Relaxed structures from a DFT study of these cases:
- (cyclopentadienyl)tris(dimethylamido)hafnium adsorbed on a full inhibitor layer of (dimethylamino)trimethylsilane (bound by SiMe3(NMe2) → SiC5H14N* + ½ H2; 1.9 per nm²), less one molecule per cell, on bare Ru(0001)
- the reaction [C5H14NSi]* + HfCp(NMe2)3 → NMe2* + [C5H14NSi]Hf(C5H5)(NMe2)2* (HfCp(NMe2)3 = (cyclopentadienyl)tris(dimethylamido)hafnium) at a full inhibitor layer of (dimethylamino)trimethylsilane (bound by SiMe3(NMe2) → SiC5H14N* + ½ H2; 1.9 per nm²) on bare Ru(0001)
- the reaction HfCp(NMe2)3 → C11H22HfN3* + H* (by C-H scission; HfCp(NMe2)3 = (cyclopentadienyl)tris(dimethylamido)hafnium) at a full inhibitor layer of (dimethylamino)trimethylsilane (bound by SiMe3(NMe2) → SiC5H14N* + ½ H2; 1.9 per nm²), less one molecule per cell, on bare Ru(0001)
- the reaction HfCp(NMe2)3 → C11H22HfN3* + H* (by C-H scission; HfCp(NMe2)3 = (cyclopentadienyl)tris(dimethylamido)hafnium) at a full inhibitor layer of (dimethylamino)trimethylsilane (bound by SiMe3(NMe2) → SiC5H14N* + ½ H2; 1.9 per nm²) on bare Ru(0001)
- the reaction HfCp(NMe2)3 → Hf(C5H5)(NMe2)2* + NMe2* (HfCp(NMe2)3 = (cyclopentadienyl)tris(dimethylamido)hafnium) at a full inhibitor layer of (dimethylamino)trimethylsilane (bound by SiMe3(NMe2) → SiC5H14N* + ½ H2; 1.9 per nm²) on bare Ru(0001)
- (cyclopentadienyl)tris(dimethylamido)hafnium adsorbed on a full inhibitor layer of (dimethylamino)trimethylsilane (bound by SiMe3(NMe2) → SiC5H14N* + ½ H2; 1.9 per nm²) on bare Ru(0001)

They can include metastable forms and reference structures, such as a clean host or a free molecule. Learned potentials proposed many of the starting structures, and made any amorphous part.

A slab (C26H65HfN6Ru100Si3), relaxed in r2SCAN+rVV10 with the first 50 atoms held:
201
Lattice="13.485 0 0 -6.7425 11.6784 0 0 0 30" pbc="T T F"
Ru 0 1.557 6
Ru 2.697 1.557 6
Ru 5.394 1.557 6
Ru 8.091 1.557 6
Ru 10.788 1.557 6
Ru -1.349 3.893 6
Ru 1.348 3.893 6
Ru 4.045 3.893 6
Ru 6.742 3.893 6
Ru 9.439 3.893 6
Ru -2.697 6.229 6
Ru 0 6.229 6
Ru 2.697 6.229 6
Ru 5.394 6.229 6
Ru 8.091 6.229 6
Ru -4.046 8.564 6
Ru -1.349 8.564 6
Ru 1.348 8.564 6
Ru 4.045 8.564 6
Ru 6.742 8.564 6
Ru -5.394 10.9 6
Ru -2.697 10.9 6
Ru 0 10.9 6
Ru 2.697 10.9 6
Ru 5.394 10.9 6
Ru 1.348 0.779 8.126
Ru 4.045 0.779 8.126
Ru 6.742 0.779 8.126
Ru 9.439 0.779 8.126
Ru 12.136 0.779 8.126
Ru 0 3.114 8.126
Ru 2.697 3.114 8.126
Ru 5.394 3.114 8.126
Ru 8.091 3.114 8.126
Ru 10.788 3.114 8.126
Ru -1.349 5.45 8.126
Ru 1.348 5.45 8.126
Ru 4.045 5.45 8.126
Ru 6.742 5.45 8.126
Ru 9.439 5.45 8.126
Ru -2.697 7.786 8.126
Ru 0 7.786 8.126
Ru 2.697 7.786 8.126
Ru 5.394 7.786 8.126
Ru 8.091 7.786 8.126
Ru -4.046 10.121 8.126
Ru -1.349 10.121 8.126
Ru 1.348 10.121 8.126
Ru 4.045 10.121 8.126
Ru 6.742 10.121 8.126
Ru 2.717 1.551 10.216
Ru 10.775 1.565 10.246
Ru 4.05 3.893 10.246
Ru -1.352 8.559 10.243
Ru 1.35 8.565 10.245
Ru 6.74 8.558 10.243
Ru -5.396 10.894 10.24
Ru 0.003 10.907 10.238
Ru 2.698 10.903 10.237
Ru 5.392 10.882 10.243
Ru 0.015 1.573 10.257
Ru 5.391 1.552 10.256
Ru 8.095 1.558 10.27
Ru -1.34 3.901 10.265
Ru 1.349 3.898 10.253
Ru 6.743 3.899 10.265
Ru 9.44 3.884 10.261
Ru -2.694 6.23 10.254
Ru -0.004 6.222 10.258
Ru 2.698 6.234 10.251
Ru 5.402 6.23 10.264
Ru 8.082 6.222 10.267
Ru -4.053 8.554 10.251
Ru 4.043 8.566 10.252
Ru -2.7 10.909 10.253
Ru 12.177 0.765 12.247
Ru 1.365 0.763 12.302
Ru 6.724 0.78 12.307
Ru 2.716 3.111 12.316
Ru 5.411 3.095 12.286
Ru 8.1 3.077 12.31
Ru 10.754 3.124 12.294
Ru 9.443 5.425 12.277
Ru 1.374 5.483 12.298
Ru 4.021 5.464 12.277
Ru -2.687 7.82 12.272
Ru 0.02 7.813 12.284
Ru 2.682 7.785 12.29
Ru 5.374 7.818 12.302
Ru -4.044 10.106 12.282
Ru -1.349 10.127 12.295
Ru 1.301 10.093 12.276
Ru 4.01 10.149 12.347
Ru 6.754 10.123 12.271
Ru 9.473 0.746 12.394
Ru 4.051 0.779 12.41
Ru -0.021 3.124 12.352
Ru 6.726 5.435 12.396
Ru -1.364 5.479 12.404
Ru 8.106 7.794 12.354
C 2.764 1.497 13.993
H 1.676 1.096 14.11
N 3.534 11.283 14.143
H 2.644 2.634 14.189
H 12.269 0.403 14.275
H 4.734 8.108 14.435
C -0.329 2.984 14.48
C 8.294 7.926 14.492
H 9.965 5.746 14.632
H 4.397 5.765 14.585
H 1.712 6.047 14.574
H -1.549 9.966 14.643
H 1.737 10.251 14.594
H 6.424 0.346 14.684
H -1.368 2.67 14.658
N 6.495 5.423 14.716
N -1.427 5.638 14.744
H 7.133 3.419 14.812
H 4.886 4.063 14.75
H -0.303 7.429 14.822
H -2.053 7.651 14.785
H 8.194 8.986 14.768
C 11.386 0.159 14.898
H 0.291 2.192 14.916
H -4.212 7.607 14.86
H 10.586 4.133 15.001
C 5.109 5.085 15.077
C 2.583 10.773 15.071
H 8.393 4.601 15.164
C -2.753 5.198 15.197
C -1.252 7.024 15.193
C 7.341 4.375 15.312
Si 6.921 7.073 15.346
H 11.104 1.073 15.436
Si -0.159 4.539 15.411
C 5.348 8.085 15.357
C 1.475 5.44 15.464
H 2.29 4.722 15.579
H 5.624 9.123 15.563
C -1.983 10.193 15.641
H -5.275 10.854 15.552
H 5.032 11.105 15.626
C 6.035 0.535 15.707
Si 3.301 0.869 15.699
H -2.989 9.77 15.652
H 3.076 9.996 15.743
H 2.11 11.607 15.677
H 5.992 1.618 15.84
N -2 11.609 15.91
H 4.68 7.728 16.148
H 4.947 5.151 16.167
H -2.9 5.403 16.27
H 1.489 6.115 16.327
H -1.284 7.094 16.294
C -4.871 11.508 16.329
H 6.769 0.13 16.419
H 7.136 4.276 16.389
H -1.377 9.655 16.382
H 0.719 8.764 16.473
H 1.065 0.509 16.627
H 8.453 2.417 16.618
H 4.341 2.961 16.665
H 10.04 1.72 16.949
C 3.488 2.318 16.88
H 2.593 2.945 16.864
C -0.585 4.259 17.238
C 7.343 6.843 17.179
H -4.593 10.903 17.197
H 8.291 6.319 17.322
C 9.109 2.062 17.42
H -1.488 3.656 17.366
H 2.995 7.846 17.534
C 1.093 9.006 17.458
H 7.46 7.839 17.62
H 0.24 3.711 17.707
H 6.385 10.399 17.71
Hf 2.655 10.955 17.731
H -0.712 5.189 17.802
H 6.573 6.316 17.752
H 3.61 1.929 17.895
H 5.09 9.229 17.941
C 2.308 8.525 18.018
H 9.381 2.914 18.059
N 8.48 0.995 18.196
H 6.567 1.879 18.181
H 12.708 1.124 18.282
C 5.522 10.148 18.34
H -0.443 10.396 18.263
N 4.554 11.235 18.348
C 0.482 9.857 18.402
C 11.889 0.756 18.914
C 7.31 1.485 18.887
H 11.153 1.551 19.016
C 2.453 9.093 19.304
H 5.896 9.942 19.353
H 6.838 0.694 19.467
C 1.333 9.934 19.534
H 7.58 2.3 19.572
H 12.308 0.552 19.909
H 3.277 8.931 19.983
H 1.157 10.515 20.427

A slab (C26H65HfN6Ru100Si3), relaxed in r2SCAN+rVV10 with the first 50 atoms held:
201
Lattice="13.485 0 0 -6.7425 11.6784 0 0 0 30" pbc="T T F"
Ru 0 1.557 6
Ru 2.697 1.557 6
Ru 5.394 1.557 6
Ru 8.091 1.557 6
Ru 10.788 1.557 6
Ru -1.349 3.893 6
Ru 1.348 3.893 6
Ru 4.045 3.893 6
Ru 6.742 3.893 6
Ru 9.439 3.893 6
Ru -2.697 6.229 6
Ru 0 6.229 6
Ru 2.697 6.229 6
Ru 5.394 6.229 6
Ru 8.091 6.229 6
Ru -4.046 8.564 6
Ru -1.349 8.564 6
Ru 1.348 8.564 6
Ru 4.045 8.564 6
Ru 6.742 8.564 6
Ru -5.394 10.9 6
Ru -2.697 10.9 6
Ru 0 10.9 6
Ru 2.697 10.9 6
Ru 5.394 10.9 6
Ru 1.348 0.779 8.126
Ru 4.045 0.779 8.126
Ru 6.742 0.779 8.126
Ru 9.439 0.779 8.126
Ru 12.136 0.779 8.126
Ru 0 3.114 8.126
Ru 2.697 3.114 8.126
Ru 5.394 3.114 8.126
Ru 8.091 3.114 8.126
Ru 10.788 3.114 8.126
Ru -1.349 5.45 8.126
Ru 1.348 5.45 8.126
Ru 4.045 5.45 8.126
Ru 6.742 5.45 8.126
Ru 9.439 5.45 8.126
Ru -2.697 7.786 8.126
Ru 0 7.786 8.126
Ru 2.697 7.786 8.126
Ru 5.394 7.786 8.126
Ru 8.091 7.786 8.126
Ru -4.046 10.121 8.126
Ru -1.349 10.121 8.126
Ru 1.348 10.121 8.126
Ru 4.045 10.121 8.126
Ru 6.742 10.121 8.126
Ru 2.71 1.546 10.22
Ru 10.778 1.562 10.249
Ru 1.349 3.899 10.242
Ru 4.048 3.893 10.242
Ru 2.695 6.233 10.249
Ru -4.038 8.556 10.245
Ru -1.352 8.56 10.239
Ru 6.736 8.56 10.213
Ru -2.697 10.904 10.243
Ru -0.002 10.905 10.235
Ru 2.699 10.904 10.239
Ru 0.018 1.57 10.258
Ru 5.394 1.553 10.253
Ru 8.097 1.563 10.27
Ru -1.336 3.901 10.267
Ru 6.75 3.895 10.263
Ru 9.439 3.887 10.268
Ru -2.692 6.227 10.255
Ru -0.004 6.219 10.259
Ru 5.396 6.228 10.253
Ru 8.09 6.214 10.268
Ru 1.349 8.565 10.25
Ru 4.046 8.565 10.253
Ru -5.402 10.898 10.26
Ru 5.387 10.881 10.258
Ru 12.184 0.762 12.25
Ru 1.368 0.767 12.32
Ru 6.727 0.777 12.296
Ru -0.035 3.118 12.341
Ru 2.711 3.1 12.313
Ru 5.418 3.1 12.28
Ru 8.094 3.083 12.322
Ru 10.764 3.123 12.302
Ru 9.443 5.443 12.288
Ru 1.378 5.472 12.296
Ru 4.01 5.467 12.27
Ru -2.699 7.82 12.278
Ru 0.017 7.812 12.286
Ru 2.689 7.773 12.292
Ru 5.4 7.793 12.334
Ru 8.113 7.784 12.31
Ru -4.015 10.104 12.283
Ru -1.358 10.118 12.294
Ru 1.289 10.097 12.277
Ru 6.741 10.1 12.324
Ru 4.043 0.774 12.374
Ru 9.47 0.751 12.391
Ru 6.698 5.424 12.386
Ru -1.363 5.487 12.406
Ru 3.964 10.148 12.357
C 2.806 1.498 14.006
C 6.706 8.4 13.959
H 7.833 8.109 14.132
H 1.759 1.065 14.217
H 2.674 2.629 14.203
N 3.409 11.276 14.16
H 12.152 0.266 14.384
C -0.609 2.884 14.4
H 6.667 9.455 14.356
H 11.787 2.687 14.507
H 1.539 10.304 14.47
H 1.741 5.658 14.645
H 4.252 5.022 14.685
N 6.322 5.52 14.736
N -1.384 5.669 14.746
H -3.394 6.219 14.701
H -0.111 2.012 14.841
H 5.363 3.646 14.781
H 0.022 7.254 14.821
H -1.677 7.749 14.837
H 7.738 3.985 14.905
C 11.268 0.018 14.992
H 10.357 4.482 14.95
H 3.508 7.211 14.952
C 2.345 10.845 15.001
H -0.898 11.571 15
H 5.951 1.628 15.052
C 5.19 4.673 15.131
H -3.866 9.286 15.053
C -2.763 5.478 15.212
H 8.365 5.608 15.189
C -0.97 7 15.211
Si 6.011 7.238 15.226
Si -0.305 4.382 15.4
C 7.519 4.955 15.368
H -2.247 9.875 15.362
H 8.546 0.05 15.481
C 1.419 5.079 15.525
C 5.51 0.768 15.566
Si 3.648 0.908 15.6
H 11.032 0.894 15.614
H 2.14 4.27 15.648
C 4.23 7.518 15.713
H 4.846 10.875 15.653
H 4.128 8.601 15.831
C -3.238 9.788 15.809
H 2.726 10.11 15.777
H -5.791 10.625 15.834
H -0.156 9.392 16.088
H 5.08 4.658 16.229
N -3.749 11.089 16.173
H -2.85 5.634 16.3
H -0.956 7.047 16.312
H 1.492 5.734 16.401
H 8.049 2.626 16.482
H 7.379 4.827 16.453
H 5.91 0.726 16.582
C -5.125 11.022 16.617
H 4 7.034 16.669
H 8.05 7.437 16.698
H -3.174 9.127 16.689
H 9.553 1.756 16.77
H 3.74 3.103 16.795
C 6.967 7.499 16.834
H 1.247 0.332 16.899
C 3.229 2.152 16.957
H 2.16 2.371 17.018
H 1.982 8.085 17.031
C 0.223 9.453 17.099
C -0.821 4.078 17.198
H 6.748 8.503 17.206
C 8.685 2.216 17.271
H -1.79 3.578 17.271
H -5.217 10.366 17.495
H 6.68 6.788 17.616
C 1.363 8.766 17.598
Hf 1.991 11.15 17.607
H -0.078 3.423 17.666
H -0.862 4.994 17.796
H 5.68 10.361 17.792
H 3.548 1.761 17.928
H 9.086 3.04 17.877
H 4.324 9.242 17.951
N 7.959 1.246 18.085
H 6.175 2.367 18.098
C -0.306 10.239 18.142
H -1.177 10.872 18.067
H 12.117 1.062 18.339
C 4.777 10.138 18.378
N 3.865 11.266 18.354
C 6.864 1.865 18.791
C 11.25 0.753 18.94
C 1.552 9.153 18.945
H 10.562 1.594 19.007
C 0.528 10.082 19.277
H 6.301 1.123 19.357
H 5.101 9.905 19.403
H 7.234 2.624 19.493
H 2.34 8.817 19.602
H 11.614 0.531 19.952
H 0.4 10.563 20.235

A slab (C15H42N3Ru100Si3), relaxed in r2SCAN+rVV10 with the first 50 atoms held:
163
Lattice="13.485 0 0 -6.7425 11.6784 0 0 0 25" pbc="T T F"
Ru 0 1.557 6
Ru 2.697 1.557 6
Ru 5.394 1.557 6
Ru 8.091 1.557 6
Ru 10.788 1.557 6
Ru -1.349 3.893 6
Ru 1.348 3.893 6
Ru 4.045 3.893 6
Ru 6.742 3.893 6
Ru 9.439 3.893 6
Ru -2.697 6.229 6
Ru 0 6.229 6
Ru 2.697 6.229 6
Ru 5.394 6.229 6
Ru 8.091 6.229 6
Ru -4.046 8.564 6
Ru -1.349 8.564 6
Ru 1.348 8.564 6
Ru 4.045 8.564 6
Ru 6.742 8.564 6
Ru -5.394 10.9 6
Ru -2.697 10.9 6
Ru 0 10.9 6
Ru 2.697 10.9 6
Ru 5.394 10.9 6
Ru 1.348 0.779 8.126
Ru 4.045 0.779 8.126
Ru 6.742 0.779 8.126
Ru 9.439 0.779 8.126
Ru 12.136 0.779 8.126
Ru 0 3.114 8.126
Ru 2.697 3.114 8.126
Ru 5.394 3.114 8.126
Ru 8.091 3.114 8.126
Ru 10.788 3.114 8.126
Ru -1.349 5.45 8.126
Ru 1.348 5.45 8.126
Ru 4.045 5.45 8.126
Ru 6.742 5.45 8.126
Ru 9.439 5.45 8.126
Ru -2.697 7.786 8.126
Ru 0 7.786 8.126
Ru 2.697 7.786 8.126
Ru 5.394 7.786 8.126
Ru 8.091 7.786 8.126
Ru -4.046 10.121 8.126
Ru -1.349 10.121 8.126
Ru 1.348 10.121 8.126
Ru 4.045 10.121 8.126
Ru 6.742 10.121 8.126
Ru 2.701 1.547 10.211
Ru 5.397 1.553 10.247
Ru 1.351 3.898 10.229
Ru 4.049 3.893 10.241
Ru 9.433 3.898 10.249
Ru 2.693 6.23 10.244
Ru 5.395 6.224 10.243
Ru -1.352 8.561 10.248
Ru 4.036 8.569 10.239
Ru 6.735 8.562 10.22
Ru 0.001 10.895 10.242
Ru 10.783 1.549 10.25
Ru 0.009 1.563 10.251
Ru 8.095 1.559 10.254
Ru -1.34 3.904 10.252
Ru 6.75 3.898 10.259
Ru -2.69 6.225 10.267
Ru -0.003 6.219 10.257
Ru 8.086 6.222 10.279
Ru -4.042 8.569 10.274
Ru 1.345 8.565 10.253
Ru -5.396 10.888 10.287
Ru -2.695 10.897 10.254
Ru 2.695 10.903 10.25
Ru 5.396 10.897 10.265
Ru 1.372 0.785 12.315
Ru 4.046 0.79 12.319
Ru 6.762 0.776 12.292
Ru 9.413 0.758 12.304
Ru 12.152 0.768 12.308
Ru -0.054 3.11 12.322
Ru 2.709 3.102 12.304
Ru 5.421 3.101 12.277
Ru 8.089 3.093 12.3
Ru 10.787 3.089 12.305
Ru 1.376 5.446 12.283
Ru 9.436 5.443 12.293
Ru 3.998 5.456 12.268
Ru -2.695 7.793 12.288
Ru 0.009 7.801 12.291
Ru 2.689 7.789 12.292
Ru 5.385 7.78 12.314
Ru 8.093 7.782 12.323
Ru -1.32 10.109 12.288
Ru 1.355 10.11 12.306
Ru 4.006 10.134 12.297
Ru 6.707 10.096 12.333
Ru 6.696 5.422 12.397
Ru -1.337 5.479 12.412
Ru -3.986 10.118 12.396
C 2.844 1.467 13.978
C 6.594 8.305 13.99
C -1.234 2.576 14.056
H 1.77 1.109 14.208
H 11.122 2.796 14.191
H 7.703 7.986 14.165
H 2.853 2.547 14.299
H 6.536 9.353 14.377
H 12.333 1.545 14.471
H 4.32 4.742 14.731
N -1.287 5.43 14.745
N 6.322 5.463 14.746
H -3.12 6.464 14.747
H -0.615 11.556 14.74
H 5.578 3.491 14.753
H 3.359 6.851 14.82
H 7.91 4.094 14.948
H 1.769 4.483 14.908
H 10.224 4.717 14.936
H 0.54 6.493 14.947
H -0.905 7.498 14.872
H -1.733 9.549 14.956
N -3.634 10.467 15.039
C 5.299 4.481 15.143
C -2.67 5.587 15.225
H 8.352 5.793 15.166
Si 5.828 7.148 15.242
H -3.088 8.457 15.238
Si 3.729 0.455 15.286
Si -0.628 3.833 15.3
C -0.498 6.564 15.271
H 5.972 1.481 15.435
C 7.588 5.05 15.378
H -5.663 10.945 15.409
C 5.586 0.46 15.492
C -2.684 9.443 15.482
C 4 7.301 15.583
H 3.754 8.368 15.608
H -5.237 9.24 15.59
C 1.176 4.042 15.714
C -4.893 10.256 15.763
H 1.605 3.068 15.955
H 5.22 4.41 16.24
H -2.711 5.708 16.317
H -0.541 6.6 16.37
H 5.835 0.065 16.483
H 7.478 4.937 16.465
H 1.264 4.668 16.608
H 3.755 6.871 16.56
H -2.503 9.486 16.569
H -4.768 10.381 16.848
H 10.994 3.192 16.871
H 7.705 7.438 16.928
C 6.614 7.464 16.928
C 3.133 1.066 16.971
C -1.423 3.406 16.952
H 2.048 1.138 17.062
H 3.548 2.063 17.149
H -0.94 2.503 17.34
H 6.306 8.456 17.272
H -1.285 4.19 17.702
H 6.261 6.742 17.671
H 3.496 0.421 17.777

A slab (C21H51HfN5Ru100Si2), relaxed in r2SCAN+rVV10 with the first 50 atoms held:
180
Lattice="13.485 0 0 -6.7425 11.6784 0 0 0 27.5" pbc="T T F"
Ru 0 1.557 6
Ru 2.697 1.557 6
Ru 5.394 1.557 6
Ru 8.091 1.557 6
Ru 10.788 1.557 6
Ru -1.349 3.893 6
Ru 1.348 3.893 6
Ru 4.045 3.893 6
Ru 6.742 3.893 6
Ru 9.439 3.893 6
Ru -2.697 6.229 6
Ru 0 6.229 6
Ru 2.697 6.229 6
Ru 5.394 6.229 6
Ru 8.091 6.229 6
Ru -4.046 8.564 6
Ru -1.349 8.564 6
Ru 1.348 8.564 6
Ru 4.045 8.564 6
Ru 6.742 8.564 6
Ru -5.394 10.9 6
Ru -2.697 10.9 6
Ru 0 10.9 6
Ru 2.697 10.9 6
Ru 5.394 10.9 6
Ru 1.348 0.779 8.126
Ru 4.045 0.779 8.126
Ru 6.742 0.779 8.126
Ru 9.439 0.779 8.126
Ru 12.136 0.779 8.126
Ru 0 3.114 8.126
Ru 2.697 3.114 8.126
Ru 5.394 3.114 8.126
Ru 8.091 3.114 8.126
Ru 10.788 3.114 8.126
Ru -1.349 5.45 8.126
Ru 1.348 5.45 8.126
Ru 4.045 5.45 8.126
Ru 6.742 5.45 8.126
Ru 9.439 5.45 8.126
Ru -2.697 7.786 8.126
Ru 0 7.786 8.126
Ru 2.697 7.786 8.126
Ru 5.394 7.786 8.126
Ru 8.091 7.786 8.126
Ru -4.046 10.121 8.126
Ru -1.349 10.121 8.126
Ru 1.348 10.121 8.126
Ru 4.045 10.121 8.126
Ru 6.742 10.121 8.126
Ru 2.691 1.557 10.236
Ru 10.79 1.554 10.237
Ru -1.34 3.892 10.247
Ru 6.74 3.909 10.239
Ru -2.701 6.224 10.246
Ru 0.001 6.225 10.228
Ru 2.697 6.226 10.248
Ru -4.065 8.555 10.247
Ru 4.059 8.554 10.241
Ru 0.016 10.891 10.222
Ru 5.397 10.901 10.243
Ru 0.009 1.569 10.26
Ru 5.397 1.556 10.264
Ru 8.088 1.553 10.262
Ru 1.339 3.888 10.252
Ru 4.048 3.899 10.254
Ru 9.438 3.896 10.252
Ru 5.413 6.235 10.272
Ru 8.07 6.237 10.273
Ru 6.742 8.541 10.282
Ru -1.347 8.565 10.256
Ru 1.351 8.572 10.257
Ru -5.395 10.908 10.257
Ru -2.705 10.898 10.251
Ru 2.689 10.891 10.256
Ru 4.022 0.801 12.282
Ru 6.741 0.764 12.332
Ru 9.475 0.79 12.289
Ru 12.111 0.76 12.266
Ru 2.721 3.124 12.288
Ru 5.365 3.092 12.282
Ru 8.113 3.091 12.283
Ru 10.766 3.117 12.278
Ru 4.007 5.423 12.273
Ru 9.478 5.425 12.265
Ru -1.359 5.473 12.275
Ru 1.366 5.471 12.277
Ru 0.002 7.739 12.285
Ru -2.662 7.775 12.275
Ru 2.668 7.784 12.288
Ru -4.036 10.131 12.282
Ru -1.344 10.127 12.318
Ru 6.745 10.141 12.268
Ru 4.028 10.15 12.284
Ru 1.34 0.777 12.37
Ru -0.027 3.145 12.39
Ru 5.358 7.8 12.443
Ru 1.324 10.128 12.386
Ru 6.749 5.389 12.499
Ru 8.141 7.787 12.48
C 0.068 10.814 13.996
H -1.058 10.464 14.12
H 6.712 0.277 14.204
H 7.951 3.051 14.382
H -2.723 7.726 14.391
H 2.822 7.996 14.364
H 4.063 10 14.394
C 1.152 0.665 14.509
H 5.522 3.136 14.482
H 11.096 3.321 14.54
H -3.9 9.811 14.472
H 2.82 3.728 14.644
N 6.804 4.834 14.633
N 8.652 7.913 14.628
N 4.937 8.06 14.581
N -0.276 3.275 14.706
H 9.907 6.194 14.709
H 5.839 9.972 14.68
H 0.301 0.026 14.785
H 11.787 1.705 14.824
H 8.902 4.513 14.784
H -0.999 5.263 14.757
H 3.595 6.423 14.765
H 2.058 0.175 14.886
H 9.1 0.508 14.859
H 4.716 4.66 14.911
H 0.757 5.119 14.885
C 3.643 7.498 14.945
C 4.899 9.475 14.925
H -5.62 9.847 14.938
C 7.957 4.007 14.97
Hf 6.758 6.956 15.02
C -3.574 7.258 14.951
H 0.716 7.823 15.047
C 11.882 2.762 15.085
C 5.628 4.087 15.058
C -4.695 9.294 15.062
C -0.186 4.663 15.193
Si 0.999 2.224 15.448
C 2.574 3.203 15.58
Si 0.455 10.203 15.733
H 3.399 2.517 15.796
H -0.855 8.13 15.776
C 9.32 0.272 15.908
C 0.211 8.356 15.859
H 10.412 0.28 16.021
H 7.921 3.667 16.015
H -3.304 7.392 16.009
H 3.375 7.709 15.989
H 4.67 9.639 15.986
H 5.708 3.787 16.114
H -4.374 9.356 16.113
H 11.693 2.893 16.16
H -0.277 4.707 16.291
N 2.054 10.646 16.263
H 2.524 3.95 16.378
H 8.92 1.085 16.541
H -1.839 10.801 16.518
H 0.558 7.954 16.815
H 6.037 0.429 16.857
C -0.821 11.019 16.857
C 0.462 1.861 17.221
H -0.397 1.187 17.268
C 5.746 6.238 17.339
C 5.625 7.638 17.347
C 6.911 8.205 17.34
H 4.929 5.533 17.357
C 7.13 5.931 17.387
C 7.845 7.14 17.388
H 4.699 8.186 17.367
H 7.138 9.261 17.356
H 7.56 4.945 17.46
H 8.915 7.238 17.465
C 2.406 10.301 17.629
H 1.293 1.365 17.731
H 0.22 2.758 17.799
H 3.496 10.319 17.756
H 2.057 9.298 17.882
H -0.736 10.677 17.893
H 1.988 11.003 18.37
